Relaxed structures from a DFT study of NO adsorbed on Ir(211)

They can include metastable forms and reference structures, such as a clean host or a free molecule. Learned potentials proposed many of the starting structures, and made any amorphous part.

A slab (Ir72NO), relaxed in rev-vdW-DF2 with the first 36 atoms held:
74
Lattice="10.5678 0 0 -2.1136 10.3543 0 0 0 25" pbc="T T F"
Ir 9.511 0.863 6
Ir 7.397 2.589 6
Ir 5.284 4.314 6
Ir 3.17 6.04 6
Ir 1.057 7.766 6
Ir -1.057 9.492 6
Ir 3.523 0 6.788
Ir 1.409 1.726 6.788
Ir -0.705 3.451 6.788
Ir 7.75 5.177 6.788
Ir 5.636 6.903 6.788
Ir 3.523 8.629 6.788
Ir 5.988 0.863 7.575
Ir 3.875 2.589 7.575
Ir 1.761 4.314 7.575
Ir -0.352 6.04 7.575
Ir 8.102 7.766 7.575
Ir 5.988 9.492 7.575
Ir 0 0 8.363
Ir 8.454 1.726 8.363
Ir 6.341 3.451 8.363
Ir 4.227 5.177 8.363
Ir 2.114 6.903 8.363
Ir 0 8.629 8.363
Ir 2.466 0.863 9.151
Ir 0.352 2.589 9.151
Ir 8.806 4.314 9.151
Ir 6.693 6.04 9.151
Ir 4.579 7.766 9.151
Ir 2.466 9.492 9.151
Ir 7.045 0 9.938
Ir 4.932 1.726 9.938
Ir 2.818 3.451 9.938
Ir 0.705 5.177 9.938
Ir -1.409 6.903 9.938
Ir 7.045 8.629 9.938
Ir 9.499 0.843 10.715
Ir 7.383 2.57 10.72
Ir 5.267 4.299 10.715
Ir 3.156 6.019 10.718
Ir 1.041 7.747 10.721
Ir -1.074 9.473 10.718
Ir 1.393 1.699 11.457
Ir 9.843 3.423 11.461
Ir 7.726 5.151 11.46
Ir 5.613 6.881 11.457
Ir 3.506 8.604 11.456
Ir 1.389 10.333 11.456
Ir 5.992 0.867 12.251
Ir 3.893 2.591 12.267
Ir 1.77 4.319 12.258
Ir -0.346 6.047 12.258
Ir 8.105 7.775 12.258
Ir 5.987 9.509 12.266
Ir 10.565 0 13.142
Ir 8.46 1.729 13.126
Ir 6.342 3.458 13.126
Ir 4.228 5.174 13.142
Ir 2.118 6.902 13.154
Ir -0.002 8.633 13.154
Ir 2.455 0.851 13.775
Ir 0.346 2.577 13.78
Ir 8.805 4.312 13.781
Ir 6.684 6.031 13.78
Ir 4.57 7.753 13.775
Ir 2.432 9.45 13.759
Ir 2.764 3.376 14.503
Ir 0.654 5.101 14.502
Ir 9.095 6.838 14.502
Ir 6.982 8.561 14.503
Ir 4.883 1.67 14.582
Ir 4.887 10.295 14.582
N 6.192 1.113 15.951
O 6.395 1.361 17.105

A slab (Ir72NO), relaxed in rev-vdW-DF2 with the first 36 atoms held:
74
Lattice="10.5678 0 0 -2.1136 10.3543 0 0 0 25" pbc="T T F"
Ir 9.511 0.863 6
Ir 7.397 2.589 6
Ir 5.284 4.314 6
Ir 3.17 6.04 6
Ir 1.057 7.766 6
Ir -1.057 9.492 6
Ir 3.523 0 6.788
Ir 1.409 1.726 6.788
Ir -0.705 3.451 6.788
Ir 7.75 5.177 6.788
Ir 5.636 6.903 6.788
Ir 3.523 8.629 6.788
Ir 5.988 0.863 7.575
Ir 3.875 2.589 7.575
Ir 1.761 4.314 7.575
Ir -0.352 6.04 7.575
Ir 8.102 7.766 7.575
Ir 5.988 9.492 7.575
Ir 0 0 8.363
Ir 8.454 1.726 8.363
Ir 6.341 3.451 8.363
Ir 4.227 5.177 8.363
Ir 2.114 6.903 8.363
Ir 0 8.629 8.363
Ir 2.466 0.863 9.151
Ir 0.352 2.589 9.151
Ir 8.806 4.314 9.151
Ir 6.693 6.04 9.151
Ir 4.579 7.766 9.151
Ir 2.466 9.492 9.151
Ir 7.045 0 9.938
Ir 4.932 1.726 9.938
Ir 2.818 3.451 9.938
Ir 0.705 5.177 9.938
Ir -1.409 6.903 9.938
Ir 7.045 8.629 9.938
Ir 9.496 0.839 10.722
Ir 7.377 2.569 10.722
Ir 5.268 4.296 10.713
Ir 3.156 6.022 10.718
Ir 1.042 7.748 10.718
Ir -1.071 9.472 10.713
Ir 1.39 1.699 11.452
Ir 9.842 3.425 11.454
Ir 7.727 5.153 11.452
Ir 5.617 6.885 11.454
Ir 3.503 8.604 11.463
Ir 1.395 10.332 11.454
Ir 6.014 0.847 12.29
Ir 3.89 2.59 12.256
Ir 1.762 4.326 12.252
Ir -0.341 6.043 12.252
Ir 8.1 7.781 12.256
Ir 5.967 9.514 12.291
Ir 0.001 0.004 13.146
Ir 8.461 1.734 13.121
Ir 6.344 3.454 13.146
Ir 4.226 5.174 13.14
Ir -0.003 8.626 13.14
Ir 2.117 6.907 13.156
Ir 2.445 0.844 13.771
Ir 0.344 2.584 13.772
Ir 8.803 4.306 13.772
Ir 6.679 6.016 13.771
Ir 4.573 7.735 13.774
Ir 2.437 9.479 13.774
Ir 4.826 1.689 14.496
Ir 2.756 3.376 14.492
Ir 0.646 5.105 14.504
Ir 9.097 6.827 14.492
Ir 7.031 8.518 14.496
Ir 4.915 10.337 14.635
N 7.221 0.221 16.38
O 7.387 0.427 17.517

A slab (Ir72NO), relaxed in rev-vdW-DF2 with the first 36 atoms held:
74
Lattice="10.5678 0 0 -2.1136 10.3543 0 0 0 25" pbc="T T F"
Ir 9.511 0.863 6
Ir 7.397 2.589 6
Ir 5.284 4.314 6
Ir 3.17 6.04 6
Ir 1.057 7.766 6
Ir -1.057 9.492 6
Ir 3.523 0 6.788
Ir 1.409 1.726 6.788
Ir -0.705 3.451 6.788
Ir 7.75 5.177 6.788
Ir 5.636 6.903 6.788
Ir 3.523 8.629 6.788
Ir 5.988 0.863 7.575
Ir 3.875 2.589 7.575
Ir 1.761 4.314 7.575
Ir -0.352 6.04 7.575
Ir 8.102 7.766 7.575
Ir 5.988 9.492 7.575
Ir 0 0 8.363
Ir 8.454 1.726 8.363
Ir 6.341 3.451 8.363
Ir 4.227 5.177 8.363
Ir 2.114 6.903 8.363
Ir 0 8.629 8.363
Ir 2.466 0.863 9.151
Ir 0.352 2.589 9.151
Ir 8.806 4.314 9.151
Ir 6.693 6.04 9.151
Ir 4.579 7.766 9.151
Ir 2.466 9.492 9.151
Ir 7.045 0 9.938
Ir 4.932 1.726 9.938
Ir 2.818 3.451 9.938
Ir 0.705 5.177 9.938
Ir -1.409 6.903 9.938
Ir 7.045 8.629 9.938
Ir 9.498 0.843 10.717
Ir 7.382 2.572 10.721
Ir 5.266 4.295 10.72
Ir 3.154 6.016 10.716
Ir 1.044 7.748 10.718
Ir -1.072 9.474 10.723
Ir 1.389 1.703 11.451
Ir 9.845 3.43 11.457
Ir 7.732 5.153 11.461
Ir 5.621 6.877 11.454
Ir 3.503 8.599 11.456
Ir 1.389 10.329 11.455
Ir 5.995 0.87 12.255
Ir 3.878 2.595 12.259
Ir 1.749 4.335 12.284
Ir -0.353 6.057 12.261
Ir 8.115 7.759 12.258
Ir 5.997 9.495 12.251
Ir 8.456 1.726 13.146
Ir 4.221 5.177 13.138
Ir 2.111 6.907 13.136
Ir -0.002 8.623 13.129
Ir 10.566 0 13.152
Ir 6.344 3.458 13.153
Ir 2.459 0.84 13.774
Ir 0.345 2.558 13.77
Ir 8.793 4.29 13.776
Ir 6.665 6.028 13.774
Ir 4.572 7.747 13.776
Ir 2.462 9.485 13.775
Ir 4.873 1.653 14.502
Ir 2.767 3.358 14.501
Ir 0.705 5.07 14.546
Ir 6.975 8.567 14.493
Ir 4.877 10.275 14.495
Ir 9.128 6.86 14.622
N -0.661 6.619 16.279
O 0.337 5.893 16.477
